Crystal record: Nb2Cd3Sb2P2 (Cmm2)

Nb2Cd3Sb2P2 was derived from Nb2Cd3As4 (P-43m; itself a randomly generated crystal) by replacing As by P, then replacing 50% of the P by Sb in an ordered pattern.

How was it computed?
The geometry is from r2SCAN (VASP, 450 eV cutoff) under symmetry constraints. Values from PBEsol (GPAW) and the machine-learned potential PET-OMAD-S follow a separate relaxation.

Computing times, on virtual CPUs of a shared AMD EPYC server
Method | k-points | One run
r2SCAN (VASP) | 5×5×5 | not given
r2SCAN (GPAW) | 5×5×5 | 3.1 min on 6 CPUs
PBEsol (GPAW) | 5×5×5 | 2.4 min on 2 CPUs
LAK (VASP) | 5×5×5 | not given
PET-OMAD-S | n/a | under 1 s on 1 CPU
One run is the wall time to compute the 9-atom cell from scratch, at fixed geometry with those k-points, plus any analysis of its bands, orbitals and charges, which differs between methods.

A machine-learned potential finds that this structure, once disturbed, distorts and gains at least 26 meV per atom. The formation energy's elemental references include orthorhombic P. The density of states is a broadened average over interpolated bands, and can be 20% or more from the value at the Fermi level itself.

Where are the atoms?
The crystal is orthorhombic (Cmm2). Its primitive cell in extended XYZ format, in Å:
9
Lattice="-6.0982 0 0 0 0.2476 6.0938 0 6.0938 0.2476" pbc="T T T"
P -1.487 4.652 1.69
P -1.487 1.69 4.652
Sb -4.461 4.647 4.647
Sb -4.461 1.695 1.695
Nb -0.019 0 0
Nb -2.708 3.171 3.171
Cd -0.295 0.124 3.047
Cd -0.295 3.047 0.124
Cd -3.079 0 0

What is known of its stability?
At 0 K, PET-OMAD-S finds a vibration that is very soft or unstable. In r2SCAN it is unstable against its elements.

What does the calculation predict?
Method | Formation energy (eV/atom) | Volume per atom (Å³) | Density of states within 0.4 eV of E_F (states/eV per atom)
r2SCAN | 0.031 | 25.12 | 0.60
PBEsol | 0.100 | 24.31 | 0.60
PET-OMAD-S | 0.051 | 24.34 | n/a

It has no band gap in r2SCAN, and the states at the Fermi level are mainly Nb d.